Relaxed crystal structures

LiScSi (F-43m), relaxed in r2SCAN:
{"group": "F-43m", "cell": {"a": 6.271}, "sites": [["Si", "4a", 0, 0, 0], ["Sc", "4c", 0.25, 0.25, 0.25], ["Li", "4d", 0.75, 0.75, 0.75]]}

BaCaSi (Pnma), relaxed in r2SCAN:
{"group": "Pnma", "cell": {"a": 8.57, "b": 5.075, "c": 9.126}, "sites": [["Ba", "4c", 0.5273, 0.25, 0.6768], ["Ca", "4c", 0.6418, 0.25, 0.0754], ["Si", "4c", 0.2826, 0.25, 0.1073]]}
